Relaxed point defects in CAlLi (F-43m)

Each is one defect in a periodic cell, named by the atoms that it adds and removes. Nearby atoms may have rearranged, and its site needn't be the most stable one. Unless it was free, the lattice is the bulk crystal's, which may come from another functional.

One interstitial H atom (Al27C27HLi27, charge +1), loosely relaxed in r2SCAN:
82
Lattice="-7.3391 0 7.3391 0 7.3391 7.3391 -7.3391 7.3391 0" pbc="T T T"
Li -3.665 3.671 1.229
Li -6.129 6.108 1.242
Li -1.219 1.254 1.264
Li -3.666 1.221 3.679
Li -6.114 3.671 3.677
Al -3.666 3.671 3.667
Li -1.223 3.67 3.678
Li -8.555 6.124 3.742
Al -6.111 6.12 3.679
Li -3.665 6.12 3.677
Al -8.557 8.564 3.682
Li -6.117 8.563 3.697
C -2.446 2.445 4.886
C -4.886 4.897 4.887
C -7.337 7.341 4.891
Li -6.125 1.241 6.109
Li -8.557 3.73 6.133
Al -6.112 3.684 6.115
Li -3.666 3.67 6.126
Li -10.999 6.12 6.129
Al -8.56 6.132 6.131
Li -6.115 6.119 6.127
Al -3.673 6.122 6.117
Li -1.216 6.083 6.094
Al -11.011 8.562 6.115
Li -8.566 8.564 6.123
Al -6.12 8.558 6.117
Li -3.69 8.561 6.128
Al -8.556 10.994 6.113
Li -6.117 10.989 6.125
C -4.901 2.444 7.332
C -7.338 4.9 7.333
C -9.788 7.339 7.33
C -4.89 7.34 7.331
C -14.623 7.354 7.316
C -7.336 9.778 7.328
C -9.773 12.231 7.346
H -1.039 7.335 7.351
Al -8.561 8.545 8.544
Al -8.558 3.683 8.561
Li -6.118 3.691 8.571
Al -11.012 6.118 8.559
Li -8.568 6.114 8.573
Al -6.123 6.121 8.554
Li -3.7 6.122 8.568
Al -13.433 8.611 8.603
Li -11 8.559 8.567
Li -6.115 8.561 8.568
Al -3.673 8.56 8.554
Li -8.552 10.942 8.564
Al -11.011 11.003 8.569
Al -6.11 10.997 8.556
Al -8.631 13.321 8.692
C -7.34 2.451 9.78
C -9.786 4.894 9.776
C -4.893 4.894 9.776
C -12.241 7.342 9.773
C -7.337 7.338 9.768
C -9.786 9.782 9.774
C -4.886 9.783 9.774
C -7.339 12.218 9.792
C -9.774 14.665 9.778
Al -8.557 6.116 10.992
Li -6.118 6.117 10.995
Al -11.011 8.571 11.002
Li -8.554 8.555 10.956
Al -6.112 8.561 10.993
Al -13.452 11.009 11.005
Li -11.012 11.009 11.017
Al -8.571 11.009 11.007
Al -11.013 13.446 11.011
C -7.34 4.89 12.219
C -4.901 7.337 12.227
C -9.772 7.353 12.223
C -12.231 9.786 12.223
C -7.34 9.802 12.207
C -9.788 12.234 12.226
Al -8.612 8.683 13.33
Al -11.012 11.013 13.443
Al -13.434 13.41 13.404
C -9.773 9.786 14.657
C -12.242 12.236 14.668

One interstitial H atom (Al27C27HLi27, charge -1), loosely relaxed in r2SCAN:
82
Lattice="-7.3391 0 7.3391 0 7.3391 7.3391 -7.3391 7.3391 0" pbc="T T T"
Li -1.222 1.211 1.229
Li -3.687 3.676 1.229
Li -6.119 6.117 1.227
C -7.339 4.899 2.499
Li -3.668 1.23 3.668
Li -6.112 3.673 3.661
Al -3.669 3.67 3.661
Li -1.224 3.673 3.695
Li -8.564 6.125 3.661
Al -6.122 6.115 3.673
Li -3.668 6.119 3.673
Al -8.566 8.569 3.662
Li -6.118 8.569 3.673
C -2.444 2.454 4.881
C -4.891 4.9 4.88
C -7.338 7.347 4.879
Li -6.11 1.208 6.115
Li -8.558 3.679 6.126
Al -6.11 3.669 6.105
Li -3.653 3.672 6.115
Li -11.027 6.129 6.115
Al -8.567 6.128 6.105
Li -6.12 6.117 6.128
Al -3.676 6.113 6.114
Li -1.217 6.116 6.128
Al -11.007 8.569 6.097
Li -8.565 8.585 6.116
Al -6.125 8.56 6.115
Li -3.668 8.569 6.121
Li -6.123 11.02 6.126
Al -8.511 11.064 6.162
C -7.333 0.071 7.328
C -4.892 2.454 7.325
C -12.168 4.906 7.328
C -7.339 4.898 7.328
C -2.504 4.893 7.326
C -9.783 7.345 7.326
C -4.889 7.348 7.327
C -7.344 9.729 7.326
H -7.345 12.238 7.318
Al -10.997 6.116 8.548
Al -13.46 8.577 8.547
Al -8.554 8.561 8.547
Al -11.015 11.021 8.547
Al -6.166 11.067 8.509
Al -8.509 13.411 8.512
Al -8.568 3.668 8.565
Li -6.119 3.681 8.564
Li -8.555 6.117 8.565
Al -6.108 6.13 8.566
Li -3.649 6.122 8.567
Li -11.008 8.568 8.562
Li -6.115 8.588 8.567
Al -3.669 8.569 8.557
Li -8.555 11.02 8.561
C -7.34 2.451 9.775
C -9.785 4.897 9.774
C -4.89 4.902 9.773
C -12.232 7.344 9.771
C -7.334 7.348 9.774
C -2.438 7.338 9.767
C -9.784 9.792 9.771
C -4.898 9.8 9.767
Al -8.553 6.117 10.994
Li -6.111 6.127 11.039
Al -11.008 8.568 10.999
Li -8.557 8.568 11.012
Al -6.108 8.569 11.001
Al -13.461 11.023 10.995
Li -11.008 11.019 11.012
Al -8.554 11.021 11.01
Al -11.008 13.469 11.001
C -7.339 4.899 12.158
C -9.782 7.342 12.221
C -4.891 7.345 12.22
C -12.234 9.796 12.222
C -7.338 9.79 12.218
C -9.785 12.237 12.219
Al -8.552 8.575 13.454
Al -11.001 11.024 13.455
Al -13.508 13.408 13.507
C -9.787 9.788 14.667

One interstitial H atom (Al64C64HLi64, atomic moments summing to 0.5 μB), loosely relaxed in r2SCAN:
193
Lattice="-9.7855 0 9.7855 0 9.7855 9.7855 -9.7855 9.7855 0" pbc="T T T"
C -0.001 0.004 0.002
C -2.447 2.449 0.001
C -7.34 7.341 0
Li -1.223 1.22 1.222
Li -3.669 3.666 1.222
Li -6.115 6.112 1.223
Li -8.563 8.56 1.223
C -2.446 0.002 2.446
C -4.893 2.449 2.447
C -0.001 2.448 2.445
C -7.339 4.896 2.448
C -9.785 7.343 2.448
Li -3.67 1.219 3.667
Li -6.116 3.666 3.669
Al -3.671 3.67 3.668
Li -1.224 3.665 3.669
Li -8.562 6.113 3.672
Al -6.116 6.116 3.67
Li -3.671 6.112 3.667
Li -11.008 8.559 3.669
Al -8.562 8.564 3.67
Li -6.116 8.56 3.669
Al -11.009 11.008 3.668
Li -8.562 11.005 3.667
C -4.893 0.002 4.892
C -7.34 2.449 4.894
C -2.449 2.447 4.89
C -9.786 4.895 4.894
C -4.894 4.896 4.893
C -12.232 7.341 4.894
C -7.339 7.342 4.893
C -9.785 9.787 4.893
Li -6.116 1.22 6.115
Li -8.562 3.666 6.115
Al -6.118 3.67 6.116
Li -3.67 3.664 6.114
Li -11.008 6.113 6.115
Al -8.562 6.116 6.116
Li -6.119 6.113 6.115
Al -3.674 6.121 6.113
Li -1.219 6.109 6.119
Li -13.455 8.559 6.114
Al -11.009 8.562 6.115
Li -8.561 8.556 6.115
Al -6.117 8.563 6.116
Li -3.67 8.56 6.115
Al -13.456 11.009 6.115
Li -11.011 11.005 6.113
Al -8.558 11.006 6.112
Li -6.115 11.005 6.115
Al -11.007 13.459 6.117
Li -8.567 13.456 6.12
C -7.339 0.005 7.34
C -9.786 2.45 7.34
C -4.896 2.447 7.34
C -12.232 4.895 7.34
C -7.34 4.895 7.34
C -2.476 4.895 7.34
C -14.677 7.343 7.34
C -9.786 7.341 7.34
C -4.894 7.342 7.339
C -12.234 9.786 7.339
C -7.339 9.787 7.34
C -9.787 12.205 7.34
H -9.792 14.669 7.346
Li -8.563 1.223 8.562
Li -11.009 3.666 8.562
Al -8.563 3.671 8.562
Li -6.119 3.667 8.562
Li -13.452 6.113 8.561
Al -11.009 6.116 8.562
Li -8.562 6.113 8.562
Al -6.117 6.117 8.562
Li -3.67 6.114 8.564
Li -15.9 8.561 8.562
Al -13.455 8.563 8.563
Li -11.008 8.556 8.562
Al -8.562 8.561 8.563
Li -6.116 8.558 8.561
Al -3.67 8.563 8.562
Li -1.224 8.559 8.563
Al -15.902 11.01 8.564
Li -13.456 11.005 8.562
Al -11.013 11.003 8.564
Li -8.56 11.005 8.564
Al -6.115 11.009 8.562
Li -3.669 11.006 8.561
Al -13.462 13.454 8.564
Li -11.003 13.457 8.555
Al -8.563 13.457 8.559
Li -6.115 13.45 8.563
Al -11.007 15.902 8.557
Li -8.567 15.894 8.556
C -7.34 2.449 9.786
C -14.678 4.896 9.787
C -9.786 4.895 9.785
C -4.895 4.895 9.788
C -12.232 7.341 9.786
C -7.34 7.342 9.786
C -2.449 7.343 9.788
C -14.679 9.788 9.787
C -9.787 9.787 9.787
C -4.893 9.788 9.785
C -12.232 12.236 9.786
C -7.338 12.232 9.788
C -9.786 14.681 9.813
Al -11.009 3.67 11.007
Li -8.562 3.666 11.005
Al -13.455 6.116 11.009
Li -11.008 6.113 11.005
Al -8.563 6.116 11.007
Li -6.116 6.113 11.008
Al -15.902 8.563 11.008
Li -13.455 8.559 11.008
Al -11.009 8.562 11.009
Li -8.562 8.559 11.008
Al -6.116 8.563 11.008
Li -3.67 8.56 11.009
Al -18.348 11.01 11.009
Li -15.902 11.006 11.008
Al -13.455 11.01 11.009
Li -11.009 11.005 11.009
Al -8.562 11.009 11.009
Li -6.115 11.004 11.009
Al -3.67 11.009 11.008
Al -15.903 13.455 11.009
Li -13.456 13.453 11.009
Al -11.012 13.455 11.015
Li -8.561 13.45 11.009
Al -6.116 13.455 11.009
Al -13.456 15.902 11.009
Li -11.01 15.9 11.008
Al -8.561 15.904 11.014
Al -11.01 18.348 11.009
C -12.233 4.894 12.23
C -7.339 4.896 12.231
C -14.68 7.343 12.232
C -9.786 7.342 12.231
C -4.893 7.341 12.232
C -17.125 9.787 12.232
C -12.233 9.789 12.232
C -7.34 9.788 12.232
C -14.678 12.234 12.232
C -9.787 12.233 12.234
C -12.234 14.68 12.235
Al -11.012 6.119 13.449
Al -18.345 13.453 13.449
Li -8.56 6.114 13.455
Al -13.455 8.562 13.455
Li -11.008 8.561 13.453
Al -8.563 8.564 13.454
Li -6.115 8.56 13.453
Al -15.902 11.009 13.454
Li -13.455 11.006 13.455
Al -11.009 11.009 13.456
Li -8.562 11.005 13.455
Al -6.117 11.01 13.454
Li -15.9 13.453 13.453
Al -13.455 13.455 13.456
Li -11.009 13.452 13.457
Al -8.562 13.455 13.455
Al -15.901 15.902 13.454
Li -13.455 15.898 13.455
Al -11.009 15.902 13.455
Al -13.455 18.348 13.455
C -9.785 4.895 14.651
C -12.233 7.342 14.677
C -7.338 7.345 14.675
C -14.679 9.788 14.678
C -9.787 9.789 14.679
C -17.124 12.234 14.677
C -12.232 12.234 14.679
C -14.678 14.68 14.678
Al -11.014 8.567 15.898
Li -8.56 8.559 15.899
Al -13.455 11.009 15.902
Li -11.009 11.009 15.901
Al -8.563 11.01 15.901
Al -15.898 13.452 15.898
Li -13.452 13.451 15.901
Al -11.009 13.456 15.901
Al -18.35 15.9 15.903
Li -15.902 15.901 15.898
Al -13.455 15.902 15.901
Al -15.901 18.349 15.901
C -9.785 7.37 17.124
C -12.233 9.789 17.125
C -14.677 12.233 17.125
C -17.097 14.681 17.125
Al -11.009 11.01 18.348
Al -13.454 13.455 18.348
Al -15.896 15.905 18.349
Al -18.345 18.355 18.351
